Relaxed structures: amorphous Al0.7Ho0.3O1.5 on GaN

The learned potential PET-MAD made the insulator by melting and quenching. DFT then relaxed each cell, the stacks only partly.

A periodic stack with two interfaces, and hydrogen caps where the channel is cut (Al35Ga120H18Ho15N120O84), relaxed in r2SCAN:
392
Lattice="9.5674 5.5237 0 -9.5674 5.5237 0 0 0 48.2121" pbc="T T T"
Ga -0.05 0.039 0.022
Ga -1.627 2.803 0.145
Ga -1.569 8.361 0.058
Ga 1.597 8.303 0.315
N 3.185 1.921 0.575
N -7.989 4.638 0.649
N 1.589 4.646 0.613
N -4.81 4.686 0.588
N -3.182 7.418 0.633
N 0.003 7.356 0.612
N 3.204 7.384 0.597
N -3.235 1.868 0.664
N -0.003 1.864 0.692
N 4.804 4.643 0.653
N -1.636 4.678 0.651
N 7.952 4.665 0.666
Ga 0.004 1.846 2.614
Ga 3.191 1.863 2.562
Ga -7.974 4.626 2.629
Ga -4.781 4.617 2.56
Ga -1.602 4.623 2.586
Ga 1.594 4.61 2.559
Ga 4.79 4.607 2.578
Ga 7.963 4.619 2.602
Ga -0.015 7.345 2.608
Ga -3.197 7.367 2.58
Ga 3.212 7.351 2.597
Ga 6.37 7.36 2.597
N 0 0 3.237
N -4.784 2.762 3.237
N -1.595 2.762 3.237
N 1.595 2.762 3.237
N 4.784 2.762 3.237
N -6.378 5.524 3.237
N -3.189 5.524 3.237
N 0 5.524 3.237
N 3.189 5.524 3.237
N 6.378 5.524 3.237
N -1.595 8.286 3.237
N 1.595 8.286 3.237
Ga 0 0 5.194
Ga -4.784 2.762 5.194
Ga -1.595 2.762 5.194
Ga 1.595 2.762 5.194
Ga 4.784 2.762 5.194
Ga -6.378 5.524 5.194
Ga -3.189 5.524 5.194
Ga 0 5.524 5.194
Ga 3.189 5.524 5.194
Ga 6.378 5.524 5.194
Ga -1.595 8.286 5.194
Ga 1.595 8.286 5.194
N -3.189 1.841 5.835
N 0 1.841 5.835
N 3.189 1.841 5.835
N -7.973 4.603 5.835
N -4.784 4.603 5.835
N -1.595 4.603 5.835
N 1.595 4.603 5.835
N 4.784 4.603 5.835
N 7.973 4.603 5.835
N -3.189 7.365 5.835
N 0 7.365 5.835
N 3.189 7.365 5.835
Ga -3.189 1.841 7.791
Ga 0 1.841 7.791
Ga 3.189 1.841 7.791
Ga -7.973 4.603 7.791
Ga -4.784 4.603 7.791
Ga -1.595 4.603 7.791
Ga 1.595 4.603 7.791
Ga 4.784 4.603 7.791
Ga 7.973 4.603 7.791
Ga -3.189 7.365 7.791
Ga 0 7.365 7.791
Ga 3.189 7.365 7.791
N 0 0 8.432
N -4.784 2.762 8.432
N -1.595 2.762 8.432
N 1.595 2.762 8.432
N 4.784 2.762 8.432
N -6.378 5.524 8.432
N -3.189 5.524 8.432
N 0 5.524 8.432
N 3.189 5.524 8.432
N 6.378 5.524 8.432
N -1.595 8.286 8.432
N 1.595 8.286 8.432
Ga 0 0 10.389
Ga -4.784 2.762 10.389
Ga -1.595 2.762 10.389
Ga 1.595 2.762 10.389
Ga 4.784 2.762 10.389
Ga -6.378 5.524 10.389
Ga -3.189 5.524 10.389
Ga 0 5.524 10.389
Ga 3.189 5.524 10.389
Ga 6.378 5.524 10.389
Ga -1.595 8.286 10.389
Ga 1.595 8.286 10.389
N -3.189 1.841 11.029
N 0 1.841 11.029
N 3.189 1.841 11.029
N -7.973 4.603 11.029
N -4.784 4.603 11.029
N -1.595 4.603 11.029
N 1.595 4.603 11.029
N 4.784 4.603 11.029
N 7.973 4.603 11.029
N -3.189 7.365 11.029
N 0 7.365 11.029
N 3.189 7.365 11.029
H -3.189 1.841 12.049
H 0 1.841 12.049
H 3.189 1.841 12.049
H -7.973 4.603 12.049
H -1.595 4.603 12.049
H 4.784 4.603 12.049
H -3.189 7.365 12.049
H 0 7.365 12.049
H 3.189 7.365 12.049
H -3.189 1.841 16.009
H 0 1.841 16.009
H 3.189 1.841 16.009
H -7.973 4.603 16.009
H -1.595 4.603 16.009
H 4.784 4.603 16.009
H -3.189 7.365 16.009
H 0 7.365 16.009
H 3.189 7.365 16.009
N -3.189 1.841 17.029
N 0 1.841 17.029
N 3.189 1.841 17.029
N -7.973 4.603 17.029
N -4.784 4.603 17.029
N -1.595 4.603 17.029
N 1.595 4.603 17.029
N 4.784 4.603 17.029
N 7.973 4.603 17.029
N -3.189 7.365 17.029
N 0 7.365 17.029
N 3.189 7.365 17.029
Ga 0 0 17.669
Ga -4.784 2.762 17.669
Ga -1.595 2.762 17.669
Ga 1.595 2.762 17.669
Ga 4.784 2.762 17.669
Ga -6.378 5.524 17.669
Ga -3.189 5.524 17.669
Ga 0 5.524 17.669
Ga 3.189 5.524 17.669
Ga 6.378 5.524 17.669
Ga -1.595 8.286 17.669
Ga 1.595 8.286 17.669
N 0 0 19.626
N -4.784 2.762 19.626
N -1.595 2.762 19.626
N 1.595 2.762 19.626
N 4.784 2.762 19.626
N -6.378 5.524 19.626
N -3.189 5.524 19.626
N 0 5.524 19.626
N 3.189 5.524 19.626
N 6.378 5.524 19.626
N -1.595 8.286 19.626
N 1.595 8.286 19.626
Ga -3.189 1.841 20.266
Ga 0 1.841 20.266
Ga 3.189 1.841 20.266
Ga -7.973 4.603 20.266
Ga -4.784 4.603 20.266
Ga -1.595 4.603 20.266
Ga 1.595 4.603 20.266
Ga 4.784 4.603 20.266
Ga 7.973 4.603 20.266
Ga -3.189 7.365 20.266
Ga 0 7.365 20.266
Ga 3.189 7.365 20.266
N -3.189 1.841 22.223
N 0 1.841 22.223
N 3.189 1.841 22.223
N -7.973 4.603 22.223
N -4.784 4.603 22.223
N -1.595 4.603 22.223
N 1.595 4.603 22.223
N 4.784 4.603 22.223
N 7.973 4.603 22.223
N -3.189 7.365 22.223
N 0 7.365 22.223
N 3.189 7.365 22.223
Ga 0 0 22.863
Ga -4.784 2.762 22.863
Ga -1.595 2.762 22.863
Ga 1.595 2.762 22.863
Ga 4.784 2.762 22.863
Ga -6.378 5.524 22.863
Ga -3.189 5.524 22.863
Ga 0 5.524 22.863
Ga 3.189 5.524 22.863
Ga 6.378 5.524 22.863
Ga -1.595 8.286 22.863
Ga 1.595 8.286 22.863
N 0 0 24.82
N -4.784 2.762 24.82
N -1.595 2.762 24.82
N 1.595 2.762 24.82
N 4.784 2.762 24.82
N -6.378 5.524 24.82
N -3.189 5.524 24.82
N 0 5.524 24.82
N 3.189 5.524 24.82
N 6.378 5.524 24.82
N -1.595 8.286 24.82
N 1.595 8.286 24.82
Ga 0.002 1.822 25.481
Ga -4.78 4.599 25.497
Ga -1.59 4.606 25.5
Ga 1.587 4.61 25.456
Ga 4.783 4.592 25.471
Ga -6.377 7.364 25.459
Ga -3.201 7.359 25.485
Ga 0.005 7.357 25.458
Ga 3.203 7.366 25.469
Ga 6.379 7.361 25.471
Ga -1.584 10.117 25.474
Ga 1.59 10.125 25.467
N 0.021 1.749 27.435
N 1.585 4.61 27.382
N 4.784 4.55 27.436
N -6.389 7.341 27.398
N -3.233 7.326 27.432
N 0.033 7.324 27.392
N 3.252 7.349 27.416
N 6.407 7.315 27.41
N -1.573 10.045 27.418
N 1.6 10.085 27.406
N -4.784 4.58 27.471
N -1.575 4.586 27.483
Ga -1.548 2.712 28.036
Ga 1.582 2.751 27.997
Ga 6.404 5.44 28.001
Ga -6.403 5.508 28.017
Ga 3.202 5.51 28.016
Ga -1.584 8.188 28.033
Ga 1.629 8.238 28.002
Ga -4.734 2.737 28.131
Ga 0.026 5.523 28.116
Ga -4.817 8.242 28.107
Ga -3.198 5.499 28.154
Ga -0.003 10.945 28.166
O 1.543 3.044 29.79
O -1.643 7.81 29.811
O -1.507 2.487 29.878
O -4.297 2.672 29.935
O 6.564 5.444 29.857
O -6.648 5.548 29.898
O 3.033 5.463 29.856
O 1.798 8.18 29.854
O 4.326 2.688 29.97
O -3.174 5.544 29.994
O 0.055 5.726 30.05
O 0.084 10.445 29.96
Al 6.61 7.101 30.375
Al 1.658 9.869 30.549
Al 2.89 3.784 30.712
Al 1.688 6.424 30.746
Al -1.729 6.281 30.855
Al -5.746 6.746 30.95
Ho -1.948 9.412 31.22
Ho -0.012 3.513 31.276
Ho -3.634 4.033 31.715
O -1.634 4.717 31.918
O 1.906 4.823 31.884
O 2.898 2.375 31.973
O -2.956 1.824 32.082
O -5.131 5.582 32.134
O -7.54 4.395 32.277
O -2.17 7.308 32.254
O 1.652 7.325 32.251
O -0.466 9.469 32.715
O 6.612 4.666 33.045
O 0.36 2.773 33.307
Al -6.374 5.221 33.315
Al 1.027 8.701 33.272
Al 6.239 6.322 33.467
Al 2.095 2.46 33.588
Ho 2.388 5.962 33.802
Al -2.402 6.981 33.976
O -3.497 3.432 34.054
O 4.552 6.682 34.095
Al -1.374 10.135 34.108
O -7.05 6.447 34.333
Ho -1.395 3.22 34.535
O -6.229 3.861 34.535
O 2.679 3.851 34.548
O -4.054 6.813 34.497
O 7.679 6.351 34.579
O 1.017 7.447 34.637
O -1.561 5.547 34.711
Al 4.712 8.29 34.886
O 0.604 9.877 34.926
O -1.762 8.47 34.96
Al -7.382 4.452 35.814
Al -0.068 8.273 35.868
Al -4.723 6.512 36.019
Al 3.089 3.817 36.244
Al -1.556 5.516 36.473
O 4.422 2.655 36.717
O -0.968 3.807 36.716
O -6.105 5.456 36.708
O 4.775 8.073 36.651
O 3.153 5.543 36.77
O -3.33 5.688 36.944
O -0.394 6.771 36.924
O 1.788 3.087 37.13
O 1.561 8.758 37.062
O -0.909 9.431 37.091
Ho -2.976 9.037 37.187
Al 4.478 6.513 37.471
O 5.864 5.474 37.841
Al 0.264 3.401 37.979
Ho -4.478 4.275 38.242
Ho 1.468 6.666 38.184
Ho -6.911 6.915 38.266
Al 0.355 9.57 38.272
O -8.147 5.296 38.801
O 0.414 4.902 38.876
O 3.706 7.059 39.002
O 0.529 2.083 39.144
O -5.054 6.275 39.13
O -2.922 2.833 39.152
O -2.816 8.197 39.224
O 0.237 8.23 39.494
O -1.013 10.41 39.498
Ho 6.815 6.309 39.686
O -2.358 5.497 39.794
Al -3.631 6.755 40.011
Al 0.289 0.565 40.127
Al -1.477 8.819 40.204
Al -2.752 3.932 40.522
Ho -0.333 5.487 40.754
O 1.788 6.324 40.799
Al 3.551 6.768 40.761
O -4.423 4.132 40.862
O -1.016 1.26 41.176
O 5.173 6.105 41.213
O -8.331 5.156 41.374
O -1.036 7.566 41.571
Ho 1.135 8.405 41.62
O -1.432 3.777 41.66
O 7.039 4.096 41.715
O -3.814 7.043 41.707
O 3.264 8.09 41.896
Al -5.188 3.833 42.379
Al -2.603 7.965 42.437
Al -1.201 2.225 42.621
Al 6.054 5.344 42.573
Al -7.942 5.263 43.073
O -6.226 4.95 43.329
O 7.304 6.376 43.417
O 0.615 9.353 43.587
O -4.071 3.486 43.714
O 5.108 4.862 43.916
O 1.011 0.994 44.044
O -2.453 8.133 44.146
O -0.928 3.025 44.162
Ho -1.059 9.947 44.774
Ho -3.041 2.115 45.096
Ho -5.001 4.827 45.189
Al 4.876 4.723 45.609
Al 1.355 0.977 45.718
Al -0.278 3.57 45.685
Al -2.941 7.642 45.741
O 5.18 3.049 46.305
O -0.082 5.175 46.308
O 6.337 5.63 46.281
O -6.707 5.741 46.336
O -3.391 5.997 46.267
O 1.169 2.624 46.35
O -4.692 3.058 46.356
O 3.459 5.347 46.359
O 0.038 11.015 46.391
O -1.54 8.447 46.451
O -1.644 2.83 46.562
Ga -0.019 5.503 48.07
Ga 3.199 5.515 48.113
Ga -3.193 5.598 48.14
Ga -4.778 2.824 48.16
Ga 1.549 2.826 48.189
Ga 4.81 2.84 48.17
Ga -6.419 5.6 48.188
Ga 6.369 5.576 48.16

A periodic stack with two interfaces, and hydrogen caps where the channel is cut (Al35Ga120H18Ho15N120O84), relaxed in r2SCAN:
392
Lattice="9.5674 5.5237 0 -9.5674 5.5237 0 0 0 47.2512" pbc="T T T"
Ga -4.739 2.742 0.005
Ga 1.597 2.713 0.018
Ga -6.273 5.484 0.044
Ga 3.241 5.479 0.013
Ga -4.753 8.254 0.004
Ga 0.069 10.98 0.002
Ga -3.159 5.501 0.082
N -3.139 1.815 0.607
N 0.013 1.785 0.64
N -7.901 4.577 0.647
N -1.516 4.556 0.563
N 1.628 4.559 0.64
N 4.833 4.589 0.643
N -6.36 7.336 0.631
N 3.237 7.337 0.624
N 0.049 7.35 0.615
N -1.547 10.067 0.57
N -4.717 4.551 0.721
N -3.163 7.344 0.661
Ga -3.18 1.839 2.569
Ga -0.003 1.836 2.585
Ga -7.964 4.598 2.594
Ga -4.776 4.595 2.629
Ga -1.577 4.591 2.558
Ga 1.596 4.599 2.587
Ga 4.791 4.604 2.585
Ga -6.376 7.364 2.587
Ga -3.185 7.369 2.593
Ga 0.002 7.367 2.568
Ga 3.195 7.364 2.581
Ga -1.59 10.115 2.552
N 0 0 3.237
N -4.784 2.762 3.237
N -1.595 2.762 3.237
N 1.595 2.762 3.237
N 4.784 2.762 3.237
N -6.378 5.524 3.237
N -3.189 5.524 3.237
N 0 5.524 3.237
N 3.189 5.524 3.237
N 6.378 5.524 3.237
N -1.595 8.286 3.237
N 1.595 8.286 3.237
Ga 0 0 5.194
Ga -4.784 2.762 5.194
Ga -1.595 2.762 5.194
Ga 1.595 2.762 5.194
Ga 4.784 2.762 5.194
Ga -6.378 5.524 5.194
Ga -3.189 5.524 5.194
Ga 0 5.524 5.194
Ga 3.189 5.524 5.194
Ga 6.378 5.524 5.194
Ga -1.595 8.286 5.194
Ga 1.595 8.286 5.194
N -3.189 1.841 5.834
N 0 1.841 5.834
N 3.189 1.841 5.834
N -7.973 4.603 5.834
N -4.784 4.603 5.834
N -1.595 4.603 5.834
N 1.595 4.603 5.834
N 4.784 4.603 5.834
N 7.973 4.603 5.834
N -3.189 7.365 5.834
N 0 7.365 5.834
N 3.189 7.365 5.834
Ga -3.189 1.841 7.791
Ga 0 1.841 7.791
Ga 3.189 1.841 7.791
Ga -7.973 4.603 7.791
Ga -4.784 4.603 7.791
Ga -1.595 4.603 7.791
Ga 1.595 4.603 7.791
Ga 4.784 4.603 7.791
Ga 7.973 4.603 7.791
Ga -3.189 7.365 7.791
Ga 0 7.365 7.791
Ga 3.189 7.365 7.791
N 0 0 8.432
N -4.784 2.762 8.432
N -1.595 2.762 8.432
N 1.595 2.762 8.432
N 4.784 2.762 8.432
N -6.378 5.524 8.432
N -3.189 5.524 8.432
N 0 5.524 8.432
N 3.189 5.524 8.432
N 6.378 5.524 8.432
N -1.595 8.286 8.432
N 1.595 8.286 8.432
Ga 0 0 10.389
Ga -4.784 2.762 10.389
Ga -1.595 2.762 10.389
Ga 1.595 2.762 10.389
Ga 4.784 2.762 10.389
Ga -6.378 5.524 10.389
Ga -3.189 5.524 10.389
Ga 0 5.524 10.389
Ga 3.189 5.524 10.389
Ga 6.378 5.524 10.389
Ga -1.595 8.286 10.389
Ga 1.595 8.286 10.389
N -3.189 1.841 11.029
N 0 1.841 11.029
N 3.189 1.841 11.029
N -7.973 4.603 11.029
N -4.784 4.603 11.029
N -1.595 4.603 11.029
N 1.595 4.603 11.029
N 4.784 4.603 11.029
N 7.973 4.603 11.029
N -3.189 7.365 11.029
N 0 7.365 11.029
N 3.189 7.365 11.029
H -3.189 1.841 12.049
H 0 1.841 12.049
H 3.189 1.841 12.049
H -7.973 4.603 12.049
H -1.595 4.603 12.049
H 4.784 4.603 12.049
H -3.189 7.365 12.049
H 0 7.365 12.049
H 3.189 7.365 12.049
H -3.189 1.841 16.009
H 0 1.841 16.009
H 3.189 1.841 16.009
H -7.973 4.603 16.009
H -1.595 4.603 16.009
H 4.784 4.603 16.009
H -3.189 7.365 16.009
H 0 7.365 16.009
H 3.189 7.365 16.009
N -3.189 1.841 17.029
N 0 1.841 17.029
N 3.189 1.841 17.029
N -7.973 4.603 17.029
N -4.784 4.603 17.029
N -1.595 4.603 17.029
N 1.595 4.603 17.029
N 4.784 4.603 17.029
N 7.973 4.603 17.029
N -3.189 7.365 17.029
N 0 7.365 17.029
N 3.189 7.365 17.029
Ga 0 0 17.669
Ga -4.784 2.762 17.669
Ga -1.595 2.762 17.669
Ga 1.595 2.762 17.669
Ga 4.784 2.762 17.669
Ga -6.378 5.524 17.669
Ga -3.189 5.524 17.669
Ga 0 5.524 17.669
Ga 3.189 5.524 17.669
Ga 6.378 5.524 17.669
Ga -1.595 8.286 17.669
Ga 1.595 8.286 17.669
N 0 0 19.626
N -4.784 2.762 19.626
N -1.595 2.762 19.626
N 1.595 2.762 19.626
N 4.784 2.762 19.626
N -6.378 5.524 19.626
N -3.189 5.524 19.626
N 0 5.524 19.626
N 3.189 5.524 19.626
N 6.378 5.524 19.626
N -1.595 8.286 19.626
N 1.595 8.286 19.626
Ga -3.189 1.841 20.266
Ga 0 1.841 20.266
Ga 3.189 1.841 20.266
Ga -7.973 4.603 20.266
Ga -4.784 4.603 20.266
Ga -1.595 4.603 20.266
Ga 1.595 4.603 20.266
Ga 4.784 4.603 20.266
Ga 7.973 4.603 20.266
Ga -3.189 7.365 20.266
Ga 0 7.365 20.266
Ga 3.189 7.365 20.266
N -3.189 1.841 22.223
N 0 1.841 22.223
N 3.189 1.841 22.223
N -7.973 4.603 22.223
N -4.784 4.603 22.223
N -1.595 4.603 22.223
N 1.595 4.603 22.223
N 4.784 4.603 22.223
N 7.973 4.603 22.223
N -3.189 7.365 22.223
N 0 7.365 22.223
N 3.189 7.365 22.223
Ga 0 0 22.863
Ga -4.784 2.762 22.863
Ga -1.595 2.762 22.863
Ga 1.595 2.762 22.863
Ga 4.784 2.762 22.863
Ga -6.378 5.524 22.863
Ga -3.189 5.524 22.863
Ga 0 5.524 22.863
Ga 3.189 5.524 22.863
Ga 6.378 5.524 22.863
Ga -1.595 8.286 22.863
Ga 1.595 8.286 22.863
N 0 0 24.82
N -4.784 2.762 24.82
N -1.595 2.762 24.82
N 1.595 2.762 24.82
N 4.784 2.762 24.82
N -6.378 5.524 24.82
N -3.189 5.524 24.82
N 0 5.524 24.82
N 3.189 5.524 24.82
N 6.378 5.524 24.82
N -1.595 8.286 24.82
N 1.595 8.286 24.82
Ga -4.766 4.603 25.442
Ga 3.184 7.369 25.439
Ga 6.366 7.362 25.437
Ga 1.589 10.123 25.432
Ga 0.001 1.849 25.483
Ga 3.17 1.87 25.473
Ga -1.594 4.604 25.489
Ga 1.582 4.606 25.5
Ga 4.773 4.606 25.482
Ga 7.974 4.607 25.487
Ga -3.196 7.377 25.483
Ga -0.009 7.371 25.499
N -0.055 1.873 27.442
N 3.076 1.931 27.427
N -7.984 4.618 27.361
N -4.742 4.64 27.384
N 4.721 4.636 27.446
N -3.233 7.436 27.434
N 3.14 7.409 27.363
N 6.282 7.359 27.357
N -1.608 4.608 27.463
N 1.525 4.66 27.473
N 7.965 4.651 27.485
N -0.054 7.423 27.501
Ga -6.367 5.583 27.863
Ga 0.037 0.039 28.048
Ga -1.703 2.74 28.031
Ga -4.849 2.804 27.999
Ga 6.326 5.543 28.037
Ga 1.587 8.321 28.045
Ga 4.697 2.79 28.107
Ga -3.172 5.584 28.085
Ga 3.124 5.599 28.053
Ga -1.661 8.349 28.143
Ga 1.463 2.845 28.205
Ga -0.06 5.582 28.155
O -6.237 5.46 29.659
O -2.092 2.277 29.766
O 4.487 2.755 29.921
O -9.088 5.596 29.882
O 2.92 5.824 29.882
O -2.978 5.89 29.891
O 4.624 8.063 29.852
O 1.917 8.526 29.901
O 0.907 3.138 30.022
O 6.239 5.461 29.951
O -0.261 5.834 30.041
O -1.775 8.432 30.079
Al -7.636 4.717 30.402
Al 5.97 7.188 30.601
Al 3.143 7.399 30.795
Al -1.663 6.765 30.859
Al 7.051 4.26 31.052
Al 0.387 4.525 31.076
Ho -4.782 6.252 31.097
Ho -0.571 1.613 31.163
Ho 3.805 4.305 31.273
O 4.487 6.493 31.82
O -0.979 3.898 31.991
O -6.994 5.125 32.005
O 8.202 5.163 32.028
O -2.902 2.142 32.199
O 5.789 3.935 32.236
O 1.752 4.812 32.176
O -2.903 6.919 32.254
O 2.491 8.119 32.427
O -4.311 4.485 32.472
O 3.534 2.094 32.588
O -0.419 6.954 32.552
O 0.637 1.515 33.037
Al -2.524 3.861 32.95
Al -7.281 6.46 33.132
Al -5.951 4.043 33.169
Al 5.41 7 33.263
Al 1.002 7.726 33.365
Al -1.828 6.704 33.629
Al 1.842 4.84 33.904
Ho -4.52 8.333 33.922
Ho -1.37 10.185 34.121
O 4.5 8.283 34.175
O 0.339 9.048 34.23
O 3.536 4.484 34.319
O -2.201 5.16 34.327
Al -0.286 2.255 34.358
O -1.935 2.831 34.407
O -6.61 5.471 34.429
O 5.903 5.789 34.434
O 1.46 6.453 34.644
O 0.842 3.62 34.66
O -2.396 7.885 34.889
O -0.514 0.755 35.339
Al 4.526 5.429 35.444
O -4.786 7.007 35.715
Al -2.187 3.952 35.884
Al 4.481 8.425 35.933
Al -6.226 6.039 36.189
O 3.729 6.826 36.233
Al -3.136 6.959 36.349
Al 1.165 3.481 36.399
Al 1.954 6.558 36.407
O 2.29 2.144 36.577
O -5.851 4.305 36.601
O -3.516 3.008 36.666
O -0.522 3.029 36.766
O 5.02 4.557 36.82
O -2.618 5.386 36.941
Al -0.567 1.24 37.021
O 1.869 4.926 36.972
O 1.525 7.817 37.594
O -8.847 5.68 37.827
O -3.45 7.882 37.802
Ho 3.933 3.071 37.962
O 7.668 6.405 38.055
Al 0.744 9.367 38.053
O -5.923 6.22 38.19
Ho -4.369 4.485 38.374
Ho 5.358 6.03 38.438
O -0.892 9.132 38.595
O 4.315 7.95 38.835
Al -7.447 5.889 39.108
Al -2.546 8.533 39.099
Al 2.627 7.98 39.2
Al 8.208 5.291 39.287
O 2.029 9.645 39.273
O 3.897 4.718 39.423
O 6.616 4.653 39.614
O -2.862 7.523 40.445
O -0.245 0.175 40.491
O 2.378 1.426 40.455
O 1.988 7.116 40.533
O -4.33 4.656 40.604
Ho 3.376 5.37 41.55
Ho -4.888 6.476 41.827
Al -2 7.925 41.891
Al 1.714 2.003 41.999
Al -4.288 3.577 42.025
Al 1.092 7.572 42.003
O 5.149 7.366 42.139
Al -0.245 10.534 42.075
O 1.92 3.73 42.195
O -0.564 7.012 42.255
O 1.052 9.342 42.355
O -1.716 9.61 42.442
O 4.642 4.292 42.921
O 0.314 1.08 42.959
O -3.187 7.2 43.012
O -5.429 4.564 43.056
O 2.075 6.6 43.082
O -6.595 6.948 43.103
O -3.057 3.962 43.317
Ho 6.283 7.284 44.087
Ho 3.059 3.502 44.224
Ho 6.341 3.671 44.247
Ho -7.47 4.682 44.158
Ho -1.621 6.009 44.18
Al 0.121 1.607 44.745
Al -4.456 4.507 44.657
Al 1.786 6.567 44.793
O -1.396 2.328 45.265
O 0.254 5.764 45.327
O -1.736 7.93 45.332
O 1.39 2.627 45.403
O -4.533 2.857 45.396
O 4.72 2.887 45.446
O -9.156 5.528 45.41
O 3.001 5.464 45.432
O 6.438 5.523 45.355
O 1.789 8.253 45.364
O -5.924 5.219 45.514
O -3.187 5.391 45.509
Ga -1.564 8.202 47.146
Ga -1.548 2.696 47.154
Ga 0.082 5.513 47.2
Ga 6.423 5.495 47.206
Ga 1.651 8.284 47.237
